Relaxed point defects in LuAlTe3 (R3m)

Each is one defect in a periodic cell, named by the atoms that it adds and removes. Nearby atoms may have rearranged, and its site needn't be the most stable one. Unless it was free, the lattice is the bulk crystal's, which may come from another functional.

One Te vacancy (Al12Lu12Te35), relaxed in HSE06+D3(BJ):
59
Lattice="12.5421 0 0 2.0903 8.448 10.0599 -6.271 -6.0343 10.0599" pbc="T T T"
Lu 2.091 1.195 1.607
Lu 6.264 1.194 1.615
Lu 10.444 1.187 1.592
Te 2.1 -1.212 3.427
Te 6.27 -1.218 3.436
Te 10.45 -1.206 3.415
Te 4.197 2.429 3.432
Te 8.356 2.426 3.423
Te 12.539 2.413 3.402
Al -2.088 -1.219 5.95
Al 0.002 2.425 5.938
Al 2.096 -1.209 5.963
Al 6.278 -1.21 5.971
Al 4.227 2.426 5.981
Al 8.322 2.422 5.971
Te 6.277 3.772 6.87
Te -2.082 -3.626 7.06
Te 2.088 -3.62 7.079
Te 6.275 -3.625 7.074
Te 0 0.006 7.055
Te 4.184 0.002 7.076
Te 8.373 0 7.068
Te 2.093 3.615 7.053
Te 10.45 3.614 7.052
Te 4.166 -2.398 10.035
Te 8.351 -2.404 10.032
Te 6.27 1.229 10.027
Te 4.176 4.828 10.027
Te 8.357 4.82 10.029
Te 12.537 4.825 10.032
Te -0.006 -2.371 10.102
Te -2.059 1.189 10.11
Te 2.051 1.189 10.105
Lu -2.154 -1.239 11.675
Lu 2.132 -1.231 11.684
Lu 6.263 -1.177 11.676
Lu 4.185 2.429 11.677
Lu 8.352 2.426 11.687
Lu -0.002 2.486 11.676
Lu 2.101 6.04 11.666
Lu 6.269 6.033 11.652
Lu 10.43 6.036 11.669
Te 4.161 0.007 13.498
Te 8.378 -0.003 13.502
Te 2.083 3.604 13.495
Te 6.271 3.627 13.499
Te 10.469 3.602 13.503
Al 0.006 -0.004 14.868
Al 4.155 0.029 16.049
Al 2.106 3.572 16.044
Al 6.272 3.617 16.034
Al -4.149 0.03 16.052
Al -2.095 3.571 16.05
Te -1.949 1.121 16.933
Te 1.957 1.124 16.934
Te 6.273 1.206 17.136
Te -0.001 2.416 20.088
Te 4.162 2.401 20.077
Te 8.368 2.413 20.074
